Relaxed structures from a DFT study of these cases:
- solid Zr(C5H5)(NMe2)2Cl; molecular crystal, 4 formula units per primitive cell, hypothetical packing copied from the Ti analogue
- gaseous Zr(C5H5)(NMe2)2Cl; 4 formula units per primitive cell, hypothetical packing copied from the Ti analogue

They can include metastable forms, forms that only their symmetry keeps from distorting, and reference structures, such as a clean host or a free molecule. Many lattices were held, and may come from another functional.

The crystal (ZrC9H17N2Cl), relaxed in rev-vdW-DF2 with the lattice free:
{"group": "P2_1/c", "cell": {"a": 9.541, "b": 11.127, "c": 13.168, "beta": 120.09}, "sites": [["C", "4e", 0.0336, 0.225, 0.5375], ["C", "4e", 0.0453, 0.6444, 0.2673], ["C", "4e", 0.0544, 0.5317, 0.3213], ["C", "4e", 0.1595, 0.5707, 0.9867], ["C", "4e", 0.1906, 0.6602, 0.2636], ["C", "4e", 0.2046, 0.023, 0.8489], ["C", "4e", 0.2879, 0.5557, 0.3127], ["C", "4e", 0.4412, 0.2154, 0.5522], ["C", "4e", 0.4606, 0.1971, 0.3768], ["Cl", "4e", 0.3097, 0.5341, 0.6427], ["H", "4e", 0.0373, 0.5057, 0.6613], ["H", "4e", 0.0525, 0.188, 0.4672], ["H", "4e", 0.0537, 0.2088, 0.2632], ["H", "4e", 0.0557, 0.1772, 0.0413], ["H", "4e", 0.0628, 0.5261, 0.9071], ["H", "4e", 0.1278, 0.1852, 0.6219], ["H", "4e", 0.1654, 0.5268, 0.0643], ["H", "4e", 0.2208, 0.7381, 0.2279], ["H", "4e", 0.2505, 0.1082, 0.8941], ["H", "4e", 0.2751, 0.5545, 0.9893], ["H", "4e", 0.3095, 0.2329, 0.4966], ["H", "4e", 0.3378, 0.2322, 0.3155], ["H", "4e", 0.4074, 0.5399, 0.3234], ["H", "4e", 0.4525, 0.0978, 0.3791], ["H", "4e", 0.4552, 0.118, 0.5727], ["H", "4e", 0.4635, 0.7173, 0.1631], ["H", "4e", 0.4848, 0.2351, 0.1348], ["N", "4e", 0.129, 0.6989, 0.9852], ["N", "4e", 0.4707, 0.7496, 0.5063], ["Zr", "4e", 0.2645, 0.6639, 0.4761]]}

A free molecule (9 C, 1 Cl, 17 H, 2 N and 1 Zr atoms), relaxed in rev-vdW-DF2:
30
pbc="F F F"
H 0.652 2.12 2.831
H -0.09 0.545 3.223
H -0.793 1.563 1.933
H 2.847 0.982 2.367
H 2.882 -0.349 1.194
H 2.101 -0.59 2.789
H -2.744 1.24 -2.306
H -3.216 1.348 -0.591
H -2.811 -0.238 -1.303
H -1.936 -1.922 0.183
H 0.354 -2.458 1.501
H -1.366 -1.785 -2.462
H 2.345 -2.612 -0.324
H 1.278 -2.199 -2.763
H -1.386 2.982 -0.155
H -0.901 2.896 -1.883
H 0.282 2.545 -0.601
Cl 2.369 0.798 -1.888
N 0.999 0.597 1.396
N -1.155 1.005 -0.923
C 0.154 1.234 2.386
C 2.256 0.136 1.962
C -2.54 0.826 -1.298
C -0.957 -2.06 -0.271
C 0.247 -2.345 0.425
C -0.658 -1.996 -1.663
C 1.293 -2.427 -0.535
C 0.728 -2.221 -1.825
C -0.779 2.419 -0.892
Zr 0.547 -0.033 -0.507
